Relaxed structures from a DFT study of Ti at the Σ5 (310)[001] symmetric tilt grain boundary in fcc Ir

They can include metastable forms and reference structures, such as a clean host or a free molecule. Learned potentials proposed many of the starting structures, and made any amorphous part.

A periodic cell (Ir175Ti), relaxed in r2SCAN with the first 24 atoms held:
176
Lattice="7.69 6.0794 0 -7.69 6.0794 0 0 0 27.5599" pbc="T T T"
Ir -0.961 2.527 0.591
Ir 2.884 2.526 0.591
Ir -0.961 8.606 0.591
Ir 2.884 8.606 0.591
Ir -6.729 6.672 1.089
Ir -2.884 6.672 1.089
Ir 0.961 6.672 1.089
Ir 4.806 6.672 1.089
Ir -4.806 4.866 1.811
Ir -0.961 4.866 1.811
Ir 2.884 4.866 1.811
Ir -0.961 10.945 1.811
Ir -0.961 1.826 25.749
Ir -4.806 7.905 25.749
Ir -0.961 7.905 25.749
Ir 2.884 7.905 25.749
Ir -2.884 3.633 26.471
Ir 0.961 3.632 26.471
Ir -2.884 9.712 26.471
Ir 0.961 9.712 26.471
Ir -4.806 5.566 26.968
Ir -0.961 5.566 26.968
Ir 2.884 5.566 26.968
Ir 6.729 5.566 26.968
Ir -2.883 3.021 2.314
Ir 0.962 3.021 2.314
Ir -2.883 9.1 2.316
Ir 0.963 9.101 2.314
Ir -0.963 1.226 2.913
Ir -4.806 7.307 2.913
Ir -0.962 7.307 2.913
Ir 2.885 7.306 2.913
Ir -6.731 5.456 3.539
Ir -2.885 5.455 3.54
Ir 0.96 5.457 3.538
Ir 4.804 5.453 3.543
Ir -0.963 3.645 4.187
Ir 2.88 3.644 4.186
Ir -0.961 9.723 4.186
Ir 2.881 9.724 4.187
Ir 0.96 1.834 4.754
Ir -2.885 7.914 4.756
Ir 0.96 7.913 4.754
Ir 4.805 7.915 4.755
Ir -4.807 6.084 5.357
Ir -0.963 6.084 5.357
Ir 2.884 6.084 5.356
Ir 6.726 6.084 5.356
Ir -2.885 4.269 5.978
Ir 0.958 4.269 5.977
Ir 4.804 4.27 5.989
Ir 0.961 10.349 5.977
Ir -0.963 2.43 6.604
Ir 2.883 2.429 6.603
Ir -0.965 8.509 6.604
Ir 2.881 8.51 6.604
Ir -6.73 6.717 7.169
Ir -2.886 6.713 7.178
Ir 0.957 6.717 7.169
Ir 4.804 6.717 7.174
Ir -4.808 4.878 7.805
Ir -0.963 4.878 7.805
Ir 2.875 4.877 7.804
Ir -0.957 10.956 7.804
Ir -2.887 3.064 8.42
Ir 0.96 3.055 8.421
Ir 0.956 9.135 8.422
Ir -2.886 9.158 8.402
Ir -0.963 1.231 9.021
Ir -4.807 7.31 9.03
Ir -0.966 7.309 9.032
Ir 2.88 7.31 9.02
Ir -6.742 5.498 9.575
Ir -2.886 5.503 9.609
Ir 0.971 5.498 9.575
Ir 4.804 5.502 9.599
Ir -0.969 3.691 10.242
Ir 2.871 3.684 10.245
Ir -0.955 9.763 10.245
Ir 2.885 9.771 10.242
Ir 0.962 1.842 10.865
Ir -2.888 7.919 10.86
Ir 0.952 7.922 10.865
Ir 4.802 7.888 10.85
Ir -4.785 6.119 11.499
Ir -0.995 6.119 11.502
Ir 2.868 6.126 11.467
Ir 6.735 6.125 11.467
Ir -2.888 4.275 11.959
Ir 0.926 4.294 11.973
Ir 4.8 4.265 11.971
Ir 0.986 10.372 11.973
Ir -0.968 2.461 12.678
Ir 2.881 2.485 12.669
Ir 2.882 8.54 12.678
Ir -0.968 8.566 12.67
Ir -6.719 6.627 13.189
Ir 0.944 6.627 13.189
Ir 4.803 6.603 13.185
Ti -2.89 6.679 13.225
Ir 0.959 3.521 14.369
Ir -2.884 3.561 14.36
Ir -2.885 9.566 14.366
Ir 0.961 9.601 14.37
Ir -4.829 5.443 14.891
Ir -0.943 5.442 14.89
Ir 2.884 5.441 14.853
Ir 6.723 5.442 14.853
Ir 0.952 1.185 15.601
Ir -2.887 7.223 15.61
Ir 0.962 7.265 15.601
Ir 4.802 7.266 15.589
Ir -0.969 3.027 16.093
Ir 2.883 3.023 16.093
Ir -0.967 9.103 16.093
Ir 2.886 9.107 16.093
Ir -2.887 4.829 16.697
Ir 0.973 4.824 16.705
Ir 4.803 4.82 16.683
Ir 0.943 10.903 16.704
Ir -4.821 6.677 17.324
Ir -0.952 6.677 17.324
Ir 2.885 6.682 17.319
Ir 6.722 6.682 17.32
Ir -2.884 2.411 17.97
Ir 0.959 2.414 17.971
Ir -2.884 8.51 17.989
Ir 0.963 8.493 17.971
Ir -4.808 4.229 18.537
Ir -0.964 4.23 18.537
Ir 2.878 4.229 18.529
Ir -0.961 10.308 18.53
Ir -6.737 6.061 19.146
Ir -2.886 6.068 19.141
Ir 0.964 6.061 19.146
Ir 4.803 6.059 19.14
Ir -0.963 1.799 19.757
Ir -4.81 7.879 19.761
Ir -0.959 7.878 19.762
Ir 2.884 7.878 19.758
Ir -2.886 3.645 20.385
Ir 0.958 3.641 20.387
Ir -2.885 9.721 20.378
Ir 0.96 9.721 20.387
Ir -4.808 5.441 20.956
Ir -0.961 5.441 20.957
Ir 2.883 5.437 20.958
Ir 6.727 5.437 20.958
Ir 0.959 1.203 21.584
Ir -2.886 7.283 21.584
Ir 0.96 7.283 21.584
Ir 4.804 7.283 21.581
Ir -0.962 3.021 22.201
Ir 2.882 3.022 22.206
Ir -0.959 9.102 22.206
Ir 2.884 9.1 22.201
Ir -2.884 4.853 22.805
Ir 0.96 4.854 22.806
Ir 4.806 4.851 22.801
Ir 0.961 10.933 22.806
Ir -4.807 6.668 23.373
Ir -0.963 6.668 23.374
Ir 2.883 6.667 23.374
Ir 6.726 6.666 23.373
Ir -2.884 2.401 24.018
Ir 0.96 2.401 24.02
Ir -2.884 8.481 24.02
Ir 0.961 8.481 24.02
Ir -4.805 4.256 24.646
Ir -0.96 4.256 24.646
Ir 2.885 4.257 24.646
Ir -0.961 10.336 24.647
Ir -6.727 6.052 25.245
Ir -2.883 6.052 25.244
Ir 0.962 6.051 25.245
Ir 4.807 6.053 25.247

A slab (Ir175Ti), relaxed in r2SCAN with the first 24 atoms held:
176
Lattice="7.69 6.0794 0 -7.69 6.0794 0 0 0 39.18" pbc="T T F"
Ir -0.961 1.838 17.777
Ir -4.806 7.916 17.777
Ir -0.96 7.917 17.777
Ir 2.884 7.917 17.777
Ir -2.883 3.642 18.5
Ir 0.962 3.641 18.5
Ir -2.883 9.721 18.5
Ir 0.962 9.721 18.5
Ir -4.806 5.579 18.999
Ir -0.961 5.579 18.999
Ir 2.884 5.579 18.999
Ir 6.73 5.579 18.999
Ir -0.961 2.539 20.18
Ir 2.884 2.539 20.18
Ir -0.96 8.618 20.18
Ir 2.884 8.618 20.18
Ir -6.728 6.681 20.678
Ir -2.883 6.681 20.678
Ir 0.962 6.681 20.678
Ir 4.807 6.681 20.678
Ir -4.806 4.878 21.401
Ir -0.961 4.878 21.401
Ir 2.884 4.877 21.401
Ir -0.96 10.957 21.401
Ir -2.888 3.672 6.49
Ir 0.957 3.672 6.49
Ir -2.888 9.751 6.49
Ir 0.957 9.751 6.49
Ir -4.81 5.445 7.029
Ir -0.965 5.445 7.029
Ir 2.88 5.445 7.029
Ir 6.725 5.445 7.029
Ir 0.959 1.213 7.559
Ir -2.886 7.293 7.559
Ir 0.959 7.293 7.559
Ir 4.804 7.293 7.559
Ir -0.965 3.026 8.088
Ir 2.88 3.026 8.088
Ir -0.965 9.105 8.088
Ir 2.88 9.105 8.088
Ir -2.885 4.899 8.759
Ir 0.96 4.899 8.76
Ir 4.805 4.899 8.76
Ir 0.96 10.979 8.759
Ir -4.807 6.736 9.355
Ir -0.962 6.736 9.355
Ir 2.883 6.736 9.355
Ir 6.728 6.736 9.355
Ir -2.885 2.439 9.961
Ir 0.96 2.439 9.961
Ir -2.885 8.519 9.961
Ir 0.96 8.519 9.961
Ir -4.807 4.262 10.563
Ir -0.962 4.262 10.563
Ir 2.883 4.262 10.563
Ir -0.962 10.341 10.563
Ir -6.73 6.092 11.166
Ir -2.885 6.092 11.166
Ir 0.96 6.092 11.166
Ir 4.805 6.092 11.166
Ir -0.963 1.833 11.796
Ir -4.808 7.912 11.796
Ir -0.963 7.912 11.796
Ir 2.882 7.912 11.796
Ir -2.885 3.655 12.393
Ir 0.96 3.655 12.393
Ir -2.885 9.735 12.393
Ir 0.96 9.735 12.393
Ir -4.806 5.466 12.983
Ir -0.961 5.466 12.983
Ir 2.884 5.466 12.983
Ir 6.729 5.466 12.983
Ir 0.96 1.23 13.616
Ir -2.884 7.309 13.616
Ir 0.96 7.309 13.616
Ir 4.805 7.309 13.616
Ir -0.962 3.044 14.23
Ir 2.883 3.044 14.23
Ir -0.962 9.123 14.23
Ir 2.883 9.123 14.23
Ir -2.885 4.872 14.826
Ir 0.96 4.872 14.827
Ir 4.805 4.872 14.826
Ir 0.96 10.951 14.826
Ir -4.806 6.686 15.398
Ir -0.961 6.686 15.398
Ir 2.884 6.685 15.398
Ir 6.729 6.685 15.398
Ir -2.884 2.422 16.051
Ir 0.961 2.422 16.051
Ir -2.884 8.502 16.051
Ir 0.961 8.502 16.051
Ir -4.805 4.273 16.672
Ir -0.96 4.273 16.672
Ir 2.885 4.273 16.672
Ir -0.961 10.353 16.672
Ir -6.729 6.066 17.274
Ir -2.884 6.066 17.274
Ir 0.961 6.066 17.274
Ir 4.806 6.066 17.275
Ir -2.884 3.027 21.905
Ir 0.961 3.027 21.901
Ir -2.884 9.106 21.905
Ir 0.961 9.107 21.902
Ir -0.962 1.233 22.505
Ir -4.807 7.315 22.506
Ir -0.96 7.314 22.506
Ir 2.885 7.312 22.506
Ir -6.729 5.461 23.126
Ir -2.884 5.462 23.125
Ir 0.96 5.461 23.126
Ir 4.806 5.46 23.138
Ir -0.961 3.647 23.779
Ir 2.883 3.646 23.78
Ir -0.961 9.726 23.781
Ir 2.883 9.725 23.779
Ir 0.961 1.833 24.348
Ir 0.96 7.912 24.348
Ir -2.884 7.912 24.352
Ir 4.805 7.913 24.351
Ir -4.806 6.085 24.951
Ir -0.962 6.086 24.951
Ir 2.878 6.084 24.952
Ir 6.732 6.085 24.952
Ir -2.884 4.274 25.562
Ir 0.963 4.265 25.563
Ir 4.806 4.275 25.557
Ir 0.96 10.345 25.564
Ir -0.961 2.428 26.191
Ir 2.883 2.426 26.2
Ir -0.96 8.505 26.2
Ir 2.883 8.508 26.19
Ir -6.742 6.694 26.77
Ir -2.884 6.701 26.793
Ir 0.973 6.694 26.771
Ir 4.805 6.693 26.788
Ir -4.803 4.874 27.381
Ir -0.966 4.874 27.381
Ir 2.878 4.869 27.389
Ir -0.956 10.949 27.389
Ir -2.885 3.039 28
Ir 0.963 3.056 28.014
Ir -2.884 9.124 28.012
Ir 0.958 9.135 28.014
Ir -0.957 1.219 28.615
Ir -4.797 7.302 28.62
Ir -0.971 7.303 28.622
Ir 2.877 7.298 28.615
Ir -6.709 5.496 29.209
Ir -2.886 5.496 29.236
Ir 0.94 5.495 29.209
Ir 4.806 5.467 29.221
Ir -0.953 3.699 29.817
Ir 2.904 3.682 29.83
Ir -0.981 9.761 29.829
Ir 2.873 9.777 29.818
Ir 0.977 1.862 30.427
Ir 0.943 7.942 30.427
Ir 4.805 7.944 30.404
Ti -2.886 7.919 30.481
Ir -4.8 6.072 31.077
Ir -0.971 6.071 31.078
Ir 2.89 6.063 31.079
Ir 6.718 6.063 31.082
Ir 0.98 4.25 31.623
Ir -2.886 4.262 31.601
Ir 4.805 4.265 31.612
Ir 0.938 10.329 31.624
Ir -0.959 2.409 32.139
Ir 2.895 2.404 32.148
Ir -0.979 8.484 32.147
Ir 2.878 8.488 32.14
Ir -6.738 6.682 32.687
Ir -2.886 6.748 32.693
Ir 0.968 6.682 32.686
Ir 4.803 6.769 32.696

A slab (Ir175Ti), relaxed in r2SCAN with the first 24 atoms held:
176
Lattice="7.69 6.0794 0 -7.69 6.0794 0 0 0 39.18" pbc="T T F"
Ir -0.961 1.838 17.777
Ir -4.806 7.916 17.777
Ir -0.96 7.917 17.777
Ir 2.884 7.917 17.777
Ir -2.883 3.642 18.5
Ir 0.962 3.641 18.5
Ir -2.883 9.721 18.5
Ir 0.962 9.721 18.5
Ir -4.806 5.579 18.999
Ir -0.961 5.579 18.999
Ir 2.884 5.579 18.999
Ir 6.73 5.579 18.999
Ir -0.961 2.539 20.18
Ir 2.884 2.539 20.18
Ir -0.96 8.618 20.18
Ir 2.884 8.618 20.18
Ir -6.728 6.681 20.678
Ir -2.883 6.681 20.678
Ir 0.962 6.681 20.678
Ir 4.807 6.681 20.678
Ir -4.806 4.878 21.401
Ir -0.961 4.878 21.401
Ir 2.884 4.877 21.401
Ir -0.96 10.957 21.401
Ir -2.888 3.672 6.49
Ir 0.957 3.672 6.49
Ir -2.888 9.751 6.49
Ir 0.957 9.751 6.49
Ir -4.81 5.445 7.029
Ir -0.965 5.445 7.029
Ir 2.88 5.445 7.029
Ir 6.725 5.445 7.029
Ir 0.959 1.213 7.559
Ir -2.886 7.293 7.559
Ir 0.959 7.293 7.559
Ir 4.804 7.293 7.559
Ir -0.965 3.026 8.088
Ir 2.88 3.026 8.088
Ir -0.965 9.105 8.088
Ir 2.88 9.105 8.088
Ir -2.885 4.899 8.759
Ir 0.96 4.899 8.76
Ir 4.805 4.899 8.759
Ir 0.96 10.979 8.759
Ir -4.807 6.736 9.355
Ir -0.962 6.736 9.355
Ir 2.883 6.736 9.355
Ir 6.728 6.736 9.355
Ir -2.885 2.439 9.961
Ir 0.96 2.439 9.961
Ir -2.885 8.519 9.961
Ir 0.96 8.519 9.961
Ir -4.807 4.262 10.563
Ir -0.962 4.262 10.563
Ir 2.883 4.262 10.563
Ir -0.962 10.341 10.563
Ir -6.73 6.092 11.166
Ir -2.885 6.092 11.166
Ir 0.96 6.092 11.166
Ir 4.805 6.092 11.166
Ir -0.963 1.833 11.796
Ir -4.808 7.912 11.796
Ir -0.963 7.912 11.796
Ir 2.882 7.912 11.796
Ir -2.885 3.655 12.393
Ir 0.96 3.655 12.393
Ir -2.885 9.734 12.393
Ir 0.96 9.734 12.393
Ir -4.806 5.466 12.983
Ir -0.961 5.466 12.983
Ir 2.883 5.466 12.983
Ir 6.728 5.466 12.983
Ir 0.96 1.23 13.616
Ir -2.884 7.309 13.616
Ir 0.96 7.309 13.616
Ir 4.805 7.309 13.616
Ir -0.962 3.044 14.23
Ir 2.883 3.044 14.23
Ir -0.962 9.123 14.23
Ir 2.883 9.123 14.23
Ir -2.885 4.872 14.826
Ir 0.96 4.872 14.827
Ir 4.805 4.872 14.826
Ir 0.96 10.951 14.826
Ir -4.806 6.686 15.398
Ir -0.961 6.685 15.398
Ir 2.884 6.685 15.398
Ir 6.729 6.685 15.397
Ir -2.884 2.422 16.051
Ir 0.961 2.422 16.051
Ir -2.884 8.502 16.051
Ir 0.961 8.502 16.051
Ir -4.806 4.273 16.672
Ir -0.96 4.273 16.672
Ir 2.885 4.273 16.672
Ir -0.96 10.352 16.672
Ir -6.728 6.066 17.274
Ir -2.884 6.066 17.275
Ir 0.961 6.066 17.274
Ir 4.806 6.066 17.275
Ir -2.883 3.028 21.905
Ir 0.96 3.028 21.905
Ir -2.885 9.106 21.902
Ir 0.963 9.107 21.902
Ir -0.961 1.236 22.508
Ir -4.806 7.314 22.503
Ir -0.96 7.314 22.506
Ir 2.885 7.313 22.503
Ir -6.729 5.464 23.126
Ir -2.884 5.464 23.128
Ir 0.961 5.464 23.128
Ir 4.807 5.464 23.125
Ir -0.962 3.647 23.781
Ir 2.884 3.646 23.78
Ir -0.961 9.726 23.783
Ir 2.884 9.726 23.78
Ir 0.962 1.833 24.352
Ir -2.885 7.913 24.352
Ir 0.961 7.913 24.352
Ir 4.803 7.913 24.351
Ir -4.805 6.085 24.946
Ir 2.882 6.084 24.945
Ir 6.728 6.085 24.947
Ir -0.962 6.084 24.95
Ir -2.884 4.271 25.564
Ir 0.961 4.271 25.563
Ir 4.801 4.271 25.566
Ir 0.966 10.351 25.567
Ir -0.961 2.427 26.196
Ir 2.887 2.423 26.197
Ir -0.961 8.523 26.174
Ir 2.88 8.503 26.196
Ir -6.726 6.697 26.782
Ir -2.88 6.697 26.79
Ir 0.957 6.697 26.791
Ir 4.801 6.697 26.782
Ir -4.816 4.87 27.377
Ir -0.961 4.871 27.392
Ir 2.892 4.87 27.377
Ir -0.962 10.957 27.389
Ir -2.883 3.051 28.009
Ir 0.959 3.051 28.009
Ir -2.879 9.127 28.015
Ir 0.955 9.128 28.015
Ir -0.962 1.207 28.603
Ir -4.805 7.305 28.62
Ir -0.961 7.288 28.62
Ir 2.882 7.306 28.62
Ir -6.726 5.472 29.22
Ir -2.873 5.48 29.217
Ir 0.949 5.479 29.217
Ir 4.802 5.473 29.219
Ir -0.962 3.713 29.845
Ir 2.869 3.7 29.811
Ir -0.961 9.764 29.841
Ir 2.898 9.78 29.812
Ir 0.962 1.862 30.412
Ir -2.864 7.923 30.422
Ir 0.939 7.921 30.424
Ir 4.803 7.942 30.413
Ir -4.782 6.056 31.105
Ti -0.964 6.111 31.124
Ir 2.855 6.057 31.104
Ir 6.726 6.074 31.077
Ir -2.897 4.251 31.625
Ir 0.971 4.251 31.625
Ir 4.789 4.255 31.619
Ir 0.975 10.335 31.619
Ir -0.963 2.418 32.144
Ir 2.896 2.404 32.139
Ir 2.867 8.483 32.14
Ir -0.964 8.501 32.169
Ir -6.727 6.709 32.675
Ir -2.812 6.679 32.694
Ir 0.885 6.677 32.694
Ir 4.798 6.709 32.674

A slab (Ir175Ti), relaxed in r2SCAN with the first 24 atoms held:
176
Lattice="7.69 6.0794 0 -7.69 6.0794 0 0 0 39.18" pbc="T T F"
Ir -0.961 1.838 17.777
Ir -4.806 7.916 17.777
Ir -0.96 7.917 17.777
Ir 2.884 7.917 17.777
Ir -2.883 3.642 18.5
Ir 0.962 3.641 18.5
Ir -2.883 9.721 18.5
Ir 0.962 9.721 18.5
Ir -4.806 5.579 18.999
Ir -0.961 5.579 18.999
Ir 2.884 5.579 18.999
Ir 6.73 5.579 18.999
Ir -0.961 2.539 20.18
Ir 2.884 2.539 20.18
Ir -0.96 8.618 20.18
Ir 2.884 8.618 20.18
Ir -6.728 6.681 20.678
Ir -2.883 6.681 20.678
Ir 0.962 6.681 20.678
Ir 4.807 6.681 20.678
Ir -4.806 4.878 21.401
Ir -0.961 4.878 21.401
Ir 2.884 4.877 21.401
Ir -0.96 10.957 21.401
Ir -2.888 3.672 6.49
Ir 0.957 3.672 6.49
Ir -2.888 9.751 6.49
Ir 0.957 9.751 6.49
Ir -4.81 5.445 7.03
Ir -0.965 5.445 7.03
Ir 2.88 5.445 7.03
Ir 6.725 5.445 7.03
Ir 0.959 1.213 7.559
Ir -2.886 7.293 7.559
Ir 0.959 7.293 7.559
Ir 4.804 7.293 7.559
Ir -0.965 3.026 8.089
Ir 2.88 3.026 8.089
Ir -0.965 9.105 8.089
Ir 2.88 9.105 8.089
Ir -2.885 4.899 8.76
Ir 0.96 4.899 8.76
Ir 4.805 4.899 8.76
Ir 0.96 10.979 8.76
Ir -4.807 6.736 9.355
Ir -0.962 6.736 9.355
Ir 2.883 6.736 9.355
Ir 6.728 6.736 9.355
Ir -2.885 2.439 9.961
Ir 0.96 2.439 9.961
Ir -2.885 8.519 9.961
Ir 0.96 8.519 9.961
Ir -4.807 4.262 10.563
Ir -0.962 4.262 10.563
Ir 2.883 4.262 10.563
Ir -0.962 10.341 10.563
Ir -6.73 6.092 11.167
Ir -2.885 6.092 11.167
Ir 0.96 6.092 11.167
Ir 4.805 6.092 11.167
Ir -0.963 1.833 11.796
Ir -4.808 7.912 11.796
Ir -0.963 7.912 11.796
Ir 2.882 7.912 11.796
Ir -2.885 3.655 12.394
Ir 0.96 3.655 12.394
Ir -2.885 9.735 12.394
Ir 0.96 9.735 12.394
Ir -4.806 5.466 12.983
Ir -0.961 5.466 12.983
Ir 2.884 5.466 12.984
Ir 6.728 5.466 12.984
Ir 0.96 1.23 13.616
Ir -2.885 7.309 13.616
Ir 0.96 7.309 13.616
Ir 4.805 7.309 13.616
Ir -0.962 3.044 14.23
Ir 2.883 3.044 14.23
Ir -0.962 9.123 14.23
Ir 2.883 9.123 14.23
Ir -2.885 4.872 14.827
Ir 0.96 4.872 14.827
Ir 4.805 4.872 14.827
Ir 0.96 10.951 14.827
Ir -4.806 6.686 15.398
Ir -0.961 6.685 15.398
Ir 2.884 6.686 15.398
Ir 6.729 6.685 15.398
Ir -2.884 2.422 16.051
Ir 0.961 2.422 16.051
Ir -2.884 8.501 16.051
Ir 0.961 8.502 16.051
Ir -4.806 4.273 16.672
Ir -0.961 4.273 16.672
Ir 2.885 4.273 16.672
Ir -0.961 10.352 16.672
Ir -6.728 6.066 17.274
Ir -2.884 6.066 17.275
Ir 0.961 6.066 17.275
Ir 4.807 6.066 17.275
Ir -2.884 3.026 21.904
Ir 0.961 3.027 21.904
Ir -2.883 9.107 21.904
Ir 0.961 9.107 21.905
Ir -0.961 1.234 22.512
Ir -4.806 7.312 22.506
Ir -0.961 7.311 22.506
Ir 2.884 7.311 22.506
Ir -6.73 5.462 23.127
Ir -2.885 5.462 23.126
Ir 0.962 5.462 23.127
Ir 4.807 5.462 23.127
Ir -0.961 3.646 23.777
Ir 2.886 3.647 23.777
Ir -0.961 9.725 23.784
Ir 2.881 9.726 23.777
Ir 0.967 1.833 24.357
Ir -2.884 7.914 24.354
Ir 0.961 7.913 24.354
Ir 4.798 7.912 24.358
Ir 6.728 6.094 24.935
Ir -4.808 6.078 24.952
Ir -0.962 6.085 24.95
Ir 2.885 6.079 24.952
Ir -2.883 4.267 25.557
Ir 0.96 4.268 25.558
Ir 4.809 4.268 25.569
Ir 0.958 10.348 25.57
Ir -0.961 2.421 26.196
Ir 2.874 2.423 26.18
Ir -0.961 8.511 26.204
Ir 2.895 8.502 26.18
Ir -6.729 6.687 26.789
Ir -2.881 6.696 26.785
Ir 0.957 6.697 26.785
Ir 4.805 6.687 26.79
Ir -4.805 4.876 27.385
Ir -0.962 4.854 27.372
Ir 2.88 4.876 27.385
Ir -0.961 10.935 27.406
Ir -2.891 3.049 28.013
Ir 0.965 3.048 28.012
Ir -2.885 9.13 28.02
Ir 0.961 9.13 28.02
Ir -0.963 1.205 28.614
Ir -4.788 7.314 28.609
Ir -0.963 7.314 28.61
Ir 2.866 7.313 28.61
Ir -6.734 5.468 29.221
Ir -2.882 5.482 29.22
Ir 0.957 5.482 29.22
Ir 4.811 5.467 29.222
Ir -0.961 3.696 29.818
Ir 2.897 3.698 29.823
Ir 2.87 9.778 29.823
Ti -0.962 9.745 29.898
Ir 0.961 1.855 30.415
Ir -2.866 7.948 30.419
Ir 0.941 7.949 30.42
Ir 4.805 7.935 30.414
Ir -4.829 6.054 31.09
Ir -0.962 6.093 31.097
Ir 2.902 6.054 31.09
Ir 6.727 6.074 31.053
Ir -2.89 4.254 31.615
Ir 0.963 4.255 31.613
Ir 4.802 4.253 31.63
Ir 0.961 10.333 31.631
Ir -0.964 2.428 32.149
Ir 2.876 2.391 32.142
Ir 2.887 8.47 32.141
Ir -0.964 8.5 32.152
Ir -6.757 6.729 32.693
Ir -2.925 6.695 32.684
Ir 0.998 6.696 32.685
Ir 4.83 6.727 32.692
